Relaxed point defects in NiSi64 (R-3m)

Each is one defect in a periodic cell, named by the atoms that it adds and removes. Nearby atoms may have rearranged, and its site needn't be the most stable one. Unless it was free, the lattice is the bulk crystal's, which may come from another functional.

Cu in place of one Ni atom (CuNiSi128, atomic moments summing to 0.3 μB), relaxed in r2SCAN:
130
Lattice="-7.7048 -13.3452 0 -15.4097 0 0 0 -8.8968 -12.6054" pbc="T T T"
Si -21.179 -21.124 -12.203
Si -17.338 -21.129 -12.214
Si -13.478 -21.132 -12.216
Si -9.634 -21.126 -12.204
Si -19.262 -17.795 -12.217
Si -15.408 -17.795 -12.197
Si -11.554 -17.798 -12.217
Si -7.699 -17.739 -12.19
Si -17.336 -14.458 -12.219
Si -13.485 -14.457 -12.216
Si -9.626 -14.457 -12.219
Si -5.781 -14.456 -12.218
Si -3.894 -11.152 -12.191
Si -15.409 -11.133 -12.205
Si -11.513 -11.146 -12.192
Si -7.702 -11.124 -12.219
Si -19.267 -17.791 -9.86
Si -11.554 -17.793 -9.859
Si -17.338 -14.452 -9.862
Si -13.485 -14.452 -9.859
Si -9.631 -14.456 -9.857
Si -5.783 -14.454 -9.856
Si -7.705 -11.123 -9.856
Si -9.636 -7.786 -9.857
Si -5.776 -7.788 -9.859
Si -15.41 -17.792 -9.827
Si -7.705 -17.789 -9.831
Si -15.414 -11.121 -9.839
Si -11.558 -11.122 -9.83
Si -3.857 -11.124 -9.832
Si -13.488 -7.782 -9.838
Si -1.928 -7.783 -9.84
Si -21.184 -18.904 -9.061
Si -17.347 -18.912 -9.074
Si -13.469 -18.915 -9.076
Si -9.632 -18.906 -9.061
Si -19.262 -15.568 -9.078
Si -15.41 -15.556 -9.074
Si -11.557 -15.569 -9.079
Si -7.705 -15.567 -9.063
Si -17.335 -12.238 -9.059
Si -13.486 -12.238 -9.058
Si -9.625 -12.237 -9.063
Si -5.78 -12.235 -9.062
Si -15.41 -8.899 -9.062
Si -11.556 -8.895 -9.06
Si -7.704 -8.899 -9.079
Si -3.851 -8.898 -9.06
Si -19.276 -15.562 -6.719
Si -11.551 -15.564 -6.721
Si -7.709 -15.58 -6.704
Si -15.415 -15.521 -6.717
Si -17.335 -12.233 -6.692
Si -13.485 -12.231 -6.691
Si -9.64 -12.228 -6.701
Si -5.772 -12.224 -6.703
Si -15.412 -8.894 -6.697
Si -11.561 -8.895 -6.692
Si -7.707 -8.906 -6.721
Si -3.851 -8.898 -6.694
Si -13.483 -5.562 -6.694
Si -9.675 -5.58 -6.717
Si -5.734 -5.587 -6.718
Si -1.924 -5.559 -6.694
Ni -7.705 -4.449 -6.305
Si -7.701 -13.348 -5.963
Si -21.187 -16.683 -5.912
Si -17.38 -16.656 -5.887
Si -13.44 -16.663 -5.887
Si -9.636 -16.682 -5.911
Si -19.262 -13.347 -5.912
Si -15.408 -13.336 -5.883
Si -11.556 -13.35 -5.911
Si -17.332 -10.011 -5.91
Si -13.485 -10.008 -5.908
Si -9.628 -10.008 -5.912
Si -5.779 -10.005 -5.913
Si -15.407 -6.674 -5.909
Si -11.564 -6.679 -5.883
Si -7.699 -6.721 -5.888
Si -3.837 -6.681 -5.885
Si -7.707 -13.343 -3.603
Si -19.257 -13.341 -3.547
Si -15.41 -13.34 -3.525
Si -11.565 -13.342 -3.545
Si -17.333 -10.005 -3.546
Si -13.488 -10.006 -3.544
Si -9.637 -10.002 -3.547
Si -5.777 -9.999 -3.547
Si -15.411 -6.676 -3.545
Si -11.561 -6.676 -3.525
Si -7.704 -6.688 -3.531
Si -3.85 -6.675 -3.526
Si -13.483 -3.344 -3.547
Si -9.646 -3.327 -3.53
Si -5.766 -3.329 -3.53
Si -1.934 -3.344 -3.545
Si -21.175 -14.466 -2.771
Si -9.639 -14.466 -2.767
Si -19.259 -11.117 -2.764
Si -11.558 -11.12 -2.762
Si -7.702 -11.108 -2.765
Si -15.411 -4.453 -2.763
Si -7.705 -4.45 -2.779
Si -17.336 -14.455 -2.748
Si -13.48 -14.457 -2.748
Si -15.409 -11.117 -2.748
Si -17.331 -7.788 -2.749
Si -13.486 -7.787 -2.747
Si -9.63 -7.788 -2.746
Si -5.774 -7.786 -2.746
Si -11.558 -4.451 -2.748
Si -3.85 -4.453 -2.746
Cu -7.708 -13.332 -1.186
Si -19.262 -11.116 -0.399
Si -15.41 -11.119 -0.386
Si -11.559 -11.121 -0.4
Si -7.708 -11.064 -0.37
Si -17.336 -7.785 -0.387
Si -13.486 -7.785 -0.385
Si -9.639 -7.778 -0.39
Si -5.772 -7.773 -0.388
Si -15.414 -4.453 -0.4
Si -11.558 -4.459 -0.39
Si -3.859 -4.458 -0.389
Si -7.706 -4.446 -0.409
Si -13.44 -1.136 -0.374
Si -9.622 -1.104 -0.391
Si -5.787 -1.108 -0.392
Si -1.974 -1.135 -0.374

Tl in place of one Ni atom (Si64Tl, charge +1), loosely relaxed in r2SCAN:
65
Lattice="-7.7048 4.4484 6.3027 -7.7048 -4.4484 -6.3027 0 -8.8968 6.3027" pbc="T T T"
Si -9.642 -3.308 -3.544
Si -5.783 -3.324 -3.544
Si -7.775 -6.681 -3.387
Si -7.723 -4.413 -2.759
Si -7.717 -11.108 -0.406
Si -9.646 -7.784 -0.363
Si -5.79 -7.76 -0.393
Si -11.56 -4.439 -0.416
Si -7.716 -4.425 -0.396
Si -3.877 -4.441 -0.407
Si -9.544 -1.089 -0.391
Si -5.836 -1.091 -0.414
Si -2.123 -1.072 -0.394
Si -7.708 -8.882 0.398
Si -9.634 -5.543 0.385
Si -5.801 -5.537 0.395
Si -11.397 -2.24 0.408
Si -7.676 -2.205 0.41
Si -3.976 -2.213 0.391
Si -0.993 -2.756 0.818
Si -7.702 -8.872 2.75
Si -11.507 -8.836 2.664
Si -9.628 -5.538 2.739
Si -5.774 1.12 2.746
Si -3.855 -8.873 2.765
Si -1.937 -5.558 2.761
Si -13.492 -5.535 2.754
Si -5.789 -5.539 2.754
Si -11.564 -2.201 2.759
Si -7.708 -2.203 2.765
Si -3.868 -2.214 2.756
Si -9.638 1.135 2.76
Si -9.628 -9.977 3.542
Si -5.789 -9.987 3.533
Si -11.557 -6.631 3.531
Si -7.71 -6.648 3.541
Si -13.487 -3.317 3.547
Si -9.638 -3.319 3.54
Si -11.563 0.022 3.539
Si -7.715 0.031 3.54
Si -3.855 0.016 3.533
Si -3.869 -6.65 3.553
Si -5.794 -3.317 3.551
Si -1.977 -3.349 3.621
Si -12.414 -9.406 5.469
Si -7.701 -6.653 5.901
Si -3.863 -6.653 5.905
Si -11.517 -6.569 5.906
Si -9.642 -3.366 5.895
Si -5.794 -3.31 5.902
Si -7.764 -0.13 5.886
Tl -6.761 2.846 6.205
Si -3.852 -4.41 6.648
Si -9.623 -7.753 6.706
Si -5.784 -7.765 6.686
Si -1.938 -7.757 6.71
Si -13.442 -7.626 6.716
Si -11.561 -4.389 6.712
Si -7.709 -4.435 6.704
Si -9.688 -1.183 6.691
Si -5.78 -1.086 6.704
Si -7.708 -4.427 9.068
Si -5.7 -5.507 9.681
Si -7.707 -2.203 9.846
Si -9.636 -5.543 9.857

Tl in place of one Ni atom (Si64Tl, charge -1), loosely relaxed in r2SCAN:
65
Lattice="-7.7048 4.4484 6.3027 -7.7048 -4.4484 -6.3027 0 -8.8968 6.3027" pbc="T T T"
Si -5.782 -3.334 -3.557
Si -7.715 -6.673 -3.459
Si -9.636 -3.309 -3.543
Si -7.716 -4.422 -2.751
Si -7.716 -11.122 -0.399
Si -9.628 -7.779 -0.395
Si -5.791 -7.787 -0.385
Si -11.561 -4.43 -0.4
Si -7.714 -4.422 -0.389
Si -3.887 -4.442 -0.395
Si -9.601 -1.09 -0.388
Si -5.838 -1.101 -0.412
Si -2.109 -1.097 -0.403
Si -7.723 -8.893 0.405
Si -5.808 -5.554 0.395
Si -9.634 -5.544 0.391
Si -11.482 -2.22 0.425
Si -7.705 -2.194 0.41
Si -3.98 -2.218 0.409
Si -1.206 -2.863 0.906
Si -11.48 -8.835 2.656
Si -9.624 -5.523 2.744
Si -5.773 1.14 2.746
Si -7.684 -8.897 2.753
Si -3.846 -8.883 2.753
Si -1.947 -5.56 2.78
Si -13.483 -5.543 2.762
Si -5.783 -5.533 2.765
Si -11.551 -2.206 2.777
Si -7.69 -2.19 2.759
Si -3.859 -2.22 2.76
Si -9.628 1.136 2.761
Si -5.771 -9.998 3.541
Si -7.706 -6.659 3.544
Si -11.545 -6.636 3.53
Si -9.62 -3.299 3.55
Si -3.858 0.018 3.545
Si -9.623 -9.971 3.553
Si -3.868 -6.667 3.568
Si -13.47 -3.322 3.566
Si -5.79 -3.3 3.573
Si -1.94 -3.327 3.572
Si -11.561 0.024 3.553
Si -7.704 0.042 3.554
Si -12.257 -9.309 5.392
Si -11.526 -6.631 5.903
Si -7.683 -6.647 5.912
Si -3.865 -6.649 5.913
Si -9.649 -3.332 5.908
Si -5.788 -3.309 5.918
Si -7.746 -0.058 5.898
Tl -6.864 2.853 6.04
Si -3.838 -4.4 6.644
Si -9.603 -7.754 6.707
Si -5.779 -7.77 6.689
Si -1.947 -7.769 6.702
Si -13.474 -7.702 6.702
Si -11.556 -4.427 6.699
Si -7.716 -4.42 6.701
Si -9.677 -1.135 6.716
Si -5.79 -1.073 6.707
Si -7.707 -4.423 9.052
Si -5.698 -5.475 9.692
Si -9.633 -5.536 9.85
Si -7.713 -2.204 9.853

Tl in place of one Ni atom (Si64Tl, atomic moments summing to 0.3 μB), relaxed in r2SCAN:
65
Lattice="-7.7048 4.4484 6.3027 -7.7048 -4.4484 -6.3027 0 -8.8968 6.3027" pbc="T T T"
Si -5.785 -3.326 -3.553
Si -9.637 -3.31 -3.547
Si -7.757 -6.688 -3.404
Si -7.719 -4.421 -2.759
Si -7.715 -11.111 -0.402
Si -9.646 -7.785 -0.372
Si -5.787 -7.767 -0.391
Si -11.56 -4.431 -0.409
Si -7.716 -4.422 -0.397
Si -3.881 -4.44 -0.407
Si -9.56 -1.085 -0.399
Si -5.828 -1.095 -0.412
Si -2.107 -1.082 -0.409
Si -7.712 -8.881 0.395
Si -9.634 -5.543 0.382
Si -5.804 -5.539 0.391
Si -11.414 -2.23 0.42
Si -7.683 -2.198 0.409
Si -3.963 -2.215 0.397
Si -1.08 -2.798 0.853
Si -7.699 -8.88 2.744
Si -11.509 -8.84 2.679
Si -9.629 -5.534 2.735
Si -5.776 1.131 2.746
Si -3.857 -8.875 2.761
Si -1.94 -5.56 2.765
Si -13.489 -5.534 2.753
Si -5.788 -5.534 2.755
Si -11.556 -2.207 2.767
Si -7.707 -2.201 2.762
Si -3.867 -2.214 2.757
Si -9.635 1.135 2.761
Si -9.627 -9.976 3.54
Si -5.788 -9.989 3.537
Si -7.709 -6.65 3.539
Si -11.555 -6.63 3.528
Si -9.633 -3.317 3.548
Si -11.565 0.02 3.54
Si -7.71 0.033 3.545
Si -3.857 0.019 3.537
Si -3.869 -6.654 3.555
Si -13.478 -3.317 3.556
Si -5.795 -3.307 3.557
Si -1.973 -3.345 3.603
Si -12.35 -9.376 5.437
Si -7.696 -6.654 5.903
Si -3.863 -6.651 5.905
Si -11.519 -6.595 5.901
Si -9.643 -3.352 5.903
Si -5.791 -3.311 5.906
Si -7.756 -0.099 5.89
Tl -6.768 2.841 6.209
Si -9.617 -7.753 6.707
Si -5.782 -7.766 6.688
Si -1.94 -7.762 6.702
Si -13.452 -7.656 6.707
Si -11.559 -4.405 6.707
Si -7.71 -4.432 6.701
Si -3.852 -4.41 6.658
Si -9.684 -1.16 6.698
Si -5.784 -1.081 6.7
Si -7.715 -4.423 9.058
Si -5.717 -5.496 9.695
Si -9.639 -5.538 9.845
Si -7.708 -2.203 9.849

Mg in place of one Si atom (MgNiSi63, charge -2), relaxed in r2SCAN:
65
Lattice="-7.7048 4.4484 6.3027 -7.7048 -4.4484 -6.3027 0 -8.8968 6.3027" pbc="T T T"
Si -5.787 -3.315 -3.56
Si -7.75 -6.682 -3.52
Si -9.641 -3.335 -3.55
Si -7.707 -4.44 -2.76
Si -7.689 -11.06 -0.425
Si -9.623 -7.817 -0.365
Si -5.779 -7.8 -0.403
Si -11.511 -4.476 -0.385
Si -7.705 -4.449 -0.397
Si -3.843 -4.443 -0.402
Si -9.562 -1.124 -0.386
Si -5.758 -1.114 -0.392
Si -1.995 -1.146 -0.428
Mg -13.285 -1.306 -0.315
Si -7.706 -8.898 0.413
Si -9.618 -5.604 0.385
Si -5.772 -5.566 0.382
Si -7.659 -2.212 0.396
Si -3.867 -2.22 0.412
Si -11.274 -2.364 0.535
Si -11.601 -8.916 2.735
Si -3.885 -8.908 2.732
Si -5.786 -5.552 2.749
Si -13.485 -5.547 2.732
Si -1.934 -5.539 2.731
Si -9.64 1.113 2.733
Si -5.785 1.16 2.715
Si -7.721 -8.912 2.772
Si -9.641 -5.559 2.755
Si -11.513 -2.245 2.826
Si -7.714 -2.207 2.769
Si -3.851 -2.197 2.779
Si -11.572 -6.684 3.531
Si -7.713 -6.672 3.546
Si -3.853 -6.673 3.52
Si -13.497 -3.323 3.539
Si -5.781 -3.317 3.55
Si -11.57 0.013 3.539
Si -7.697 0.035 3.537
Si -9.663 -10.011 3.555
Si -5.79 -10.02 3.569
Si -9.617 -3.344 3.613
Si -1.943 -3.334 3.594
Si -3.871 0.041 3.557
Si -11.601 -6.693 5.894
Si -7.705 -6.669 5.91
Si -3.834 -6.682 5.882
Si -9.629 -3.347 5.947
Si -5.777 -3.317 5.913
Si -7.714 0.052 5.906
Si -9.646 -7.786 6.675
Si -5.768 -7.795 6.67
Si -1.909 -7.775 6.704
Si -13.511 -7.734 6.723
Si -11.559 -4.473 6.677
Si -3.85 -4.453 6.691
Si -7.704 -4.431 6.699
Si -9.617 -1.109 6.675
Si -5.776 -1.073 6.68
Si -7.826 2.221 6.769
Si -7.728 -4.433 9.041
Si -9.662 -5.558 9.821
Si -5.834 -5.535 9.801
Si -7.712 -2.191 9.819
Ni -7.71 -4.451 12.256

Mg in place of one Si atom (MgNiSi63), relaxed in r2SCAN:
65
Lattice="-7.7048 4.4484 6.3027 -7.7048 -4.4484 -6.3027 0 -8.8968 6.3027" pbc="T T T"
Si -7.697 -6.657 -3.493
Si -9.636 -3.32 -3.525
Si -5.78 -3.291 -3.493
Si -7.704 -4.421 -2.732
Mg -13.183 -1.125 -0.463
Si -2.004 -1.057 -0.48
Si -7.694 -11.032 -0.438
Si -9.608 -7.79 -0.383
Si -5.785 -7.799 -0.387
Si -11.5 -4.506 -0.393
Si -7.688 -4.448 -0.377
Si -3.821 -4.443 -0.405
Si -9.606 -1.132 -0.378
Si -5.742 -1.095 -0.392
Si -7.722 -8.873 0.438
Si -9.599 -5.598 0.4
Si -5.752 -5.559 0.389
Si -7.661 -2.218 0.403
Si -3.845 -2.234 0.435
Si -11.347 -2.408 0.542
Si -11.573 -8.903 2.696
Si -3.878 -8.893 2.717
Si -13.473 -5.55 2.735
Si -5.773 -5.547 2.746
Si -1.914 -5.536 2.73
Si -9.63 1.113 2.735
Si -5.768 1.127 2.697
Si -7.721 -8.901 2.794
Si -9.635 -5.559 2.765
Si -11.512 -2.248 2.835
Si -7.7 -2.205 2.764
Si -3.831 -2.197 2.786
Si -11.566 -6.693 3.526
Si -7.702 -6.663 3.546
Si -3.839 -6.665 3.504
Si -5.772 -3.318 3.538
Si -11.551 0.013 3.538
Si -7.689 0.034 3.52
Si -9.664 -9.999 3.563
Si -5.779 -9.987 3.579
Si -13.473 -3.341 3.562
Si -9.6 -3.343 3.599
Si -1.92 -3.332 3.574
Si -3.858 0.034 3.555
Si -11.573 -6.713 5.886
Si -7.699 -6.676 5.902
Si -3.841 -6.648 5.861
Si -9.62 -3.345 5.926
Si -5.784 -3.321 5.894
Si -7.672 0.051 5.883
Si -9.634 -7.8 6.683
Si -5.757 -7.788 6.666
Si -1.948 -7.741 6.727
Si -11.56 -4.467 6.669
Si -7.706 -4.442 6.678
Si -3.843 -4.426 6.659
Si -9.596 -1.096 6.678
Si -5.757 -1.095 6.684
Si -13.549 -7.623 6.797
Si -7.84 2.227 6.79
Si -7.719 -4.433 9.008
Si -5.813 -5.556 9.686
Si -9.655 -5.548 9.779
Si -7.697 -2.206 9.809
Ni -7.697 -4.478 12.551

Mg in place of one Si atom (MgNiSi63, charge -1, atomic moments summing to 0.5 μB), loosely relaxed in r2SCAN:
65
Lattice="-7.7048 4.4484 6.3027 -7.7048 -4.4484 -6.3027 0 -8.8968 6.3027" pbc="T T T"
Si -7.725 -6.671 -3.513
Si -9.645 -3.325 -3.54
Si -5.788 -3.309 -3.53
Si -7.712 -4.433 -2.751
Si -2.027 -1.103 -0.461
Si -7.696 -11.039 -0.43
Si -9.623 -7.799 -0.382
Si -5.792 -7.799 -0.4
Si -11.511 -4.483 -0.388
Si -7.702 -4.451 -0.391
Si -3.837 -4.445 -0.406
Mg -13.262 -1.231 -0.395
Si -9.585 -1.136 -0.379
Si -5.758 -1.109 -0.399
Si -7.724 -8.879 0.426
Si -9.617 -5.598 0.389
Si -5.768 -5.563 0.383
Si -7.663 -2.217 0.394
Si -3.872 -2.23 0.426
Si -11.326 -2.373 0.535
Si -11.594 -8.915 2.713
Si -3.89 -8.902 2.719
Si -13.484 -5.553 2.732
Si -5.787 -5.553 2.745
Si -1.926 -5.541 2.732
Si -9.641 1.109 2.729
Si -5.782 1.136 2.7
Si -7.727 -8.908 2.784
Si -9.646 -5.563 2.756
Si -11.512 -2.251 2.828
Si -7.71 -2.211 2.761
Si -3.848 -2.198 2.784
Si -11.575 -6.694 3.526
Si -7.717 -6.669 3.543
Si -3.851 -6.671 3.506
Si -13.486 -3.334 3.544
Si -5.783 -3.322 3.543
Si -11.565 0.007 3.537
Si -7.699 0.03 3.522
Si -9.67 -10.005 3.561
Si -5.791 -10.009 3.567
Si -9.611 -3.347 3.6
Si -1.934 -3.333 3.576
Si -3.869 0.037 3.555
Si -11.596 -6.706 5.889
Si -7.71 -6.674 5.904
Si -3.85 -6.665 5.867
Si -9.632 -3.347 5.93
Si -5.789 -3.32 5.903
Si -7.7 0.048 5.889
Si -9.646 -7.797 6.675
Si -5.77 -7.797 6.663
Si -1.939 -7.755 6.712
Si -11.569 -4.47 6.668
Si -7.716 -4.438 6.687
Si -3.852 -4.438 6.671
Si -9.612 -1.105 6.677
Si -5.771 -1.082 6.679
Si -13.539 -7.685 6.756
Si -7.859 2.226 6.768
Si -7.73 -4.439 9.023
Si -5.831 -5.555 9.737
Si -9.669 -5.557 9.793
Si -7.707 -2.204 9.815
Ni -7.725 -4.463 12.388

Mg in place of one Si atom (MgNi2Si127, charge +1, atomic moments summing to 0.4 μB), loosely relaxed in r2SCAN:
130
Lattice="-7.7048 -13.3452 0 -15.4097 0 0 0 -8.8968 -12.6054" pbc="T T T"
Si -11.539 -17.795 -12.253
Si -21.141 -21.108 -12.194
Si -17.34 -21.122 -12.226
Si -13.474 -21.135 -12.249
Si -9.672 -21.105 -12.198
Si -19.263 -17.79 -12.235
Si -15.42 -17.783 -12.23
Si -7.698 -17.788 -12.179
Si -17.339 -14.453 -12.235
Si -13.491 -14.456 -12.224
Si -9.636 -14.454 -12.196
Si -5.786 -14.451 -12.212
Si -15.403 -11.17 -12.193
Si -11.55 -11.124 -12.172
Si -7.709 -11.114 -12.196
Si -3.855 -11.126 -12.178
Si -19.276 -17.788 -9.877
Si -15.423 -17.782 -9.888
Si -11.539 -17.797 -9.909
Si -17.347 -14.444 -9.878
Si -13.49 -14.45 -9.866
Si -9.638 -7.781 -9.868
Si -5.766 -7.799 -9.908
Si -7.706 -17.794 -9.823
Si -9.643 -14.46 -9.834
Si -5.79 -14.449 -9.849
Si -15.408 -11.134 -9.837
Si -11.561 -11.119 -9.817
Si -7.709 -11.108 -9.834
Si -3.853 -11.118 -9.823
Si -13.469 -7.778 -9.839
Si -1.933 -7.78 -9.842
Si -13.482 -18.908 -9.3
Si -21.18 -18.905 -9.056
Si -17.35 -18.901 -9.114
Si -9.635 -18.91 -9.055
Si -19.264 -15.566 -9.092
Si -15.421 -15.555 -9.112
Si -11.578 -15.587 -9.084
Si -7.71 -15.566 -9.053
Si -17.333 -12.237 -9.055
Si -9.63 -12.234 -9.051
Si -5.785 -12.228 -9.053
Si -15.404 -8.897 -9.086
Si -11.549 -8.89 -9.052
Si -7.698 -8.869 -9.084
Si -3.851 -8.89 -9.056
Si -13.486 -12.241 -9.05
Si -15.464 -15.496 -6.761
Mg -5.585 -5.613 -6.795
Si -9.706 -5.547 -6.762
Si -11.577 -15.631 -6.723
Si -7.72 -15.561 -6.693
Si -19.29 -15.55 -6.734
Si -17.342 -12.244 -6.698
Si -13.483 -12.249 -6.694
Si -9.628 -12.233 -6.693
Si -5.792 -12.223 -6.693
Si -15.389 -8.907 -6.72
Si -11.538 -8.884 -6.695
Si -3.814 -8.938 -6.699
Si -7.659 -8.844 -6.723
Si -1.866 -5.576 -6.695
Si -13.466 -5.544 -6.699
Ni -7.725 -4.438 -6.193
Si -21.196 -16.673 -5.916
Si -9.632 -16.701 -5.909
Si -17.406 -16.641 -5.854
Si -11.569 -13.371 -5.913
Si -19.269 -13.337 -5.914
Si -15.427 -13.313 -5.866
Si -7.707 -13.342 -5.892
Si -17.3 -10.031 -5.915
Si -13.468 -10.014 -5.913
Si -9.613 -9.982 -5.914
Si -5.762 -9.996 -5.91
Si -15.362 -6.689 -5.919
Si -11.581 -6.668 -5.869
Si -13.574 -16.482 -5.782
Si -3.621 -6.805 -5.804
Si -7.888 -6.682 -5.797
Si -11.561 -13.355 -3.557
Si -19.264 -13.341 -3.558
Si -17.331 -10.003 -3.555
Si -13.483 -10.008 -3.554
Si -9.619 -9.997 -3.558
Si -5.779 -9.998 -3.557
Si -15.404 -6.676 -3.558
Si -13.485 -3.333 -3.56
Si -1.932 -3.336 -3.556
Si -15.415 -13.349 -3.513
Si -7.706 -13.344 -3.525
Si -11.548 -6.66 -3.515
Si -7.721 -6.668 -3.477
Si -3.828 -6.681 -3.499
Si -9.655 -3.318 -3.503
Si -5.789 -3.309 -3.467
Si -21.176 -14.462 -2.77
Si -9.641 -14.465 -2.77
Si -19.261 -11.116 -2.786
Si -15.409 -11.114 -2.754
Si -11.548 -11.122 -2.796
Si -7.698 -11.107 -2.772
Si -13.481 -7.786 -2.757
Si -5.773 -7.787 -2.75
Si -15.41 -4.449 -2.785
Si -3.846 -4.443 -2.751
Si -17.351 -14.441 -2.731
Si -13.478 -14.432 -2.713
Si -17.318 -7.789 -2.738
Si -9.639 -7.796 -2.721
Si -11.574 -4.438 -2.731
Si -7.727 -4.431 -2.728
Si -19.256 -11.111 -0.431
Si -15.409 -11.114 -0.394
Si -11.558 -11.118 -0.441
Si -7.706 -11.072 -0.418
Si -17.33 -7.784 -0.399
Si -13.482 -7.786 -0.396
Si -9.618 -7.778 -0.378
Si -5.784 -7.778 -0.389
Si -15.413 -4.454 -0.43
Si -11.563 -4.444 -0.373
Si -7.718 -4.439 -0.369
Si -3.86 -4.442 -0.391
Si -13.438 -1.136 -0.414
Si -9.638 -1.108 -0.374
Si -5.777 -1.117 -0.372
Si -1.969 -1.133 -0.416
Ni -15.407 0 0

Fe in place of one Si atom (FeNiSi63, charge -2), loosely relaxed in r2SCAN:
65
Lattice="-7.7048 4.4484 6.3027 -7.7048 -4.4484 -6.3027 0 -8.8968 6.3027" pbc="T T T"
Si -7.671 -6.667 -3.617
Si -5.795 -3.319 -3.561
Si -9.64 -3.355 -3.548
Si -7.7 -4.457 -2.77
Si -7.718 -10.991 -0.407
Si -9.646 -7.77 -0.386
Si -5.781 -7.789 -0.405
Si -11.534 -4.506 -0.402
Si -7.697 -4.455 -0.407
Si -3.839 -4.46 -0.427
Si -9.679 -1.164 -0.395
Si -1.928 -1.179 -0.432
Si -5.767 -1.091 -0.372
Fe -13.298 -0.946 -0.241
Si -11.684 -2.298 0.285
Si -7.727 -8.831 0.422
Si -9.616 -5.57 0.403
Si -5.765 -5.562 0.381
Si -7.704 -2.224 0.395
Si -3.844 -2.246 0.408
Si -3.873 -8.907 2.733
Si -13.478 -5.572 2.735
Si -5.778 -5.575 2.749
Si -1.925 -5.556 2.736
Si -11.578 -2.248 2.698
Si -9.64 1.085 2.73
Si -11.607 -8.951 2.816
Si -7.717 -8.903 2.779
Si -9.635 -5.575 2.767
Si -7.706 -2.232 2.759
Si -3.851 -2.246 2.766
Si -5.773 1.163 2.807
Si -11.563 -6.699 3.54
Si -3.845 -6.682 3.535
Si -13.488 -3.343 3.538
Si -1.901 -3.329 3.535
Si -11.58 -0.016 3.507
Si -7.696 0 3.54
Si -3.861 -0.018 3.545
Si -9.64 -10.025 3.554
Si -5.785 -10.006 3.57
Si -7.704 -6.676 3.57
Si -5.785 -3.355 3.561
Si -9.637 -3.338 3.55
Si -11.581 -6.695 5.897
Si -7.713 -6.693 5.935
Si -3.845 -6.688 5.901
Si -5.792 -3.369 5.928
Si -9.625 -3.323 5.929
Si -7.671 0.065 5.902
Si -7.389 2.331 6.596
Si -9.653 -7.822 6.674
Si -5.773 -7.768 6.742
Si -1.926 -7.785 6.704
Si -13.553 -7.707 6.697
Si -11.56 -4.457 6.678
Si -3.861 -4.467 6.727
Si -9.599 -1.075 6.679
Si -5.776 -1.13 6.677
Si -7.711 -4.467 6.755
Si -7.676 -4.49 9.166
Si -9.67 -5.583 9.829
Si -7.706 -2.209 9.843
Si -5.779 -5.603 10.184
Ni -7.788 -4.379 12.077

Fe in place of one Si atom (FeNiSi63, atomic moments summing to 2 μB), loosely relaxed in r2SCAN:
65
Lattice="-7.7048 4.4484 6.3027 -7.7048 -4.4484 -6.3027 0 -8.8968 6.3027" pbc="T T T"
Si -7.688 -6.659 -3.579
Si -9.632 -3.344 -3.539
Si -5.794 -3.315 -3.537
Si -7.7 -4.447 -2.757
Si -1.982 -1.108 -0.461
Si -7.69 -11.029 -0.403
Si -9.624 -7.794 -0.38
Si -5.784 -7.772 -0.406
Si -11.518 -4.517 -0.39
Si -7.704 -4.458 -0.396
Si -3.833 -4.459 -0.411
Si -9.627 -1.114 -0.398
Si -5.756 -1.093 -0.381
Fe -13.325 -1.116 -0.346
Si -7.705 -8.852 0.428
Si -9.607 -5.593 0.415
Si -5.767 -5.551 0.39
Si -11.495 -2.328 0.389
Si -3.843 -2.255 0.43
Si -7.685 -2.234 0.404
Si -3.893 -8.892 2.722
Si -13.481 -5.558 2.734
Si -1.928 -5.555 2.75
Si -9.64 1.093 2.743
Si -11.588 -8.915 2.785
Si -7.72 -8.899 2.784
Si -9.634 -5.583 2.777
Si -5.781 -5.561 2.755
Si -11.562 -2.231 2.76
Si -7.712 -2.234 2.764
Si -3.844 -2.226 2.783
Si -5.781 1.116 2.784
Si -11.575 -6.682 3.549
Si -3.853 -6.674 3.534
Si -13.488 -3.338 3.537
Si -11.575 0.004 3.531
Si -7.709 -0.005 3.541
Si -9.647 -10.017 3.553
Si -5.79 -10 3.566
Si -7.698 -6.674 3.574
Si -9.628 -3.355 3.562
Si -5.781 -3.34 3.555
Si -1.912 -3.335 3.55
Si -3.85 0.001 3.558
Si -11.595 -6.683 5.903
Si -7.711 -6.681 5.938
Si -3.845 -6.671 5.897
Si -9.633 -3.336 5.93
Si -5.788 -3.337 5.918
Si -7.704 0.032 5.895
Si -7.564 2.278 6.641
Si -13.511 -7.795 6.728
Si -9.657 -7.79 6.692
Si -5.767 -7.774 6.724
Si -1.923 -7.766 6.714
Si -7.702 -4.452 6.722
Si -3.864 -4.452 6.705
Si -11.574 -4.449 6.671
Si -9.611 -1.102 6.696
Si -5.782 -1.103 6.682
Si -7.73 -4.451 9.113
Si -9.691 -5.57 9.806
Si -7.701 -2.197 9.848
Si -5.817 -5.582 9.945
Ni -7.728 -4.417 12.074
